Relaxed point defects in Ti3O3N2 (Cmcm)

Each is one defect in a periodic cell, named by the atoms that it adds and removes. Nearby atoms may have rearranged, and its site needn't be the most stable one. Unless it was free, the lattice is the bulk crystal's, which may come from another functional.

One O vacancy (N24O35Ti36), relaxed in HSE06:
95
Lattice="-3.7956 9.7357 0 -7.5913 9.7357 -9.7987 -13.2847 4.8679 0" pbc="T T T"
Ti -17.072 13.235 -9.319
Ti -13.304 13.2 -9.274
Ti -9.481 13.188 -9.284
Ti -18.968 18.063 -9.286
Ti -15.167 18.08 -9.289
Ti -11.348 18.061 -9.256
N -15.225 12.697 -8.998
N -11.388 12.718 -9.042
N -20.867 17.563 -9.038
N -17.07 17.594 -9.036
N -13.267 17.585 -9.037
N -22.713 22.426 -8.992
O -17.066 15.056 -8.654
O -19.008 19.888 -8.651
O -7.568 10.163 -8.636
O -13.286 15.041 -8.64
O -9.444 15.012 -8.644
O -15.183 19.913 -8.646
Ti -15.123 11.627 -7.347
Ti -11.364 11.67 -7.348
Ti -7.574 11.654 -7.345
O -13.271 12.194 -7.348
O -9.48 12.163 -7.347
Ti -17.072 16.542 -7.344
Ti -13.295 16.539 -7.344
Ti -9.53 16.487 -7.343
O -18.968 17.041 -7.345
O -15.172 17.055 -7.342
O -11.383 17.058 -7.342
O -11.384 10.177 -6.052
O -13.284 15.046 -6.055
O -15.208 10.149 -6.044
O -7.572 10.161 -6.045
O -9.446 15.013 -6.038
O -17.07 15.055 -6.037
N -5.634 7.823 -5.69
N -15.226 12.696 -5.698
N -11.386 12.719 -5.656
N -7.585 12.694 -5.652
N -17.072 17.592 -5.653
N -9.469 7.85 -5.649
Ti -11.373 8.343 -5.407
Ti -7.548 8.325 -5.421
Ti -17.071 13.234 -5.372
Ti -13.303 13.2 -5.432
Ti -9.481 13.188 -5.404
Ti -18.973 18.062 -5.405
Ti -5.657 6.247 -4.379
Ti -15.201 11.118 -4.384
Ti -11.393 11.139 -4.388
Ti -7.587 11.122 -4.379
Ti -17.068 16.008 -4.373
Ti -13.265 16.011 -4.39
N -13.299 11.629 -4.162
N -7.559 6.751 -4.146
N -17.07 11.629 -4.109
N -9.486 11.613 -4.134
N -18.972 16.489 -4.13
N -15.168 16.498 -4.139
O -7.55 9.286 -3.751
O -13.296 14.163 -3.77
O -15.183 9.293 -3.74
O -11.382 9.303 -3.747
O -17.07 14.189 -3.704
O -9.478 14.156 -3.737
O -9.469 7.303 -2.457
Ti -11.376 7.805 -2.451
Ti -7.572 7.802 -2.45
O -11.391 12.158 -2.465
Ti -13.289 12.681 -2.473
O -13.276 7.296 -2.444
O -5.672 7.285 -2.429
Ti -15.178 7.794 -2.444
O -15.174 12.152 -2.445
O -7.594 12.152 -2.436
Ti -17.065 12.674 -2.419
Ti -9.495 12.667 -2.44
O -9.483 4.456 -1.187
O -11.382 9.297 -1.152
O -7.582 9.3 -1.152
O -5.707 4.424 -1.139
O -15.172 9.289 -1.146
O -17.041 14.154 -1.123
N -1.891 1.874 -0.756
N -11.374 6.757 -0.763
N -7.576 6.762 -0.754
N -13.278 11.632 -0.783
N -3.766 6.75 -0.731
N -9.507 11.626 -0.743
Ti -13.274 6.26 -0.507
Ti -9.473 6.273 -0.516
Ti -5.677 6.269 -0.501
Ti -15.149 11.116 -0.505
Ti -11.409 11.12 -0.511
Ti -7.598 11.139 -0.511
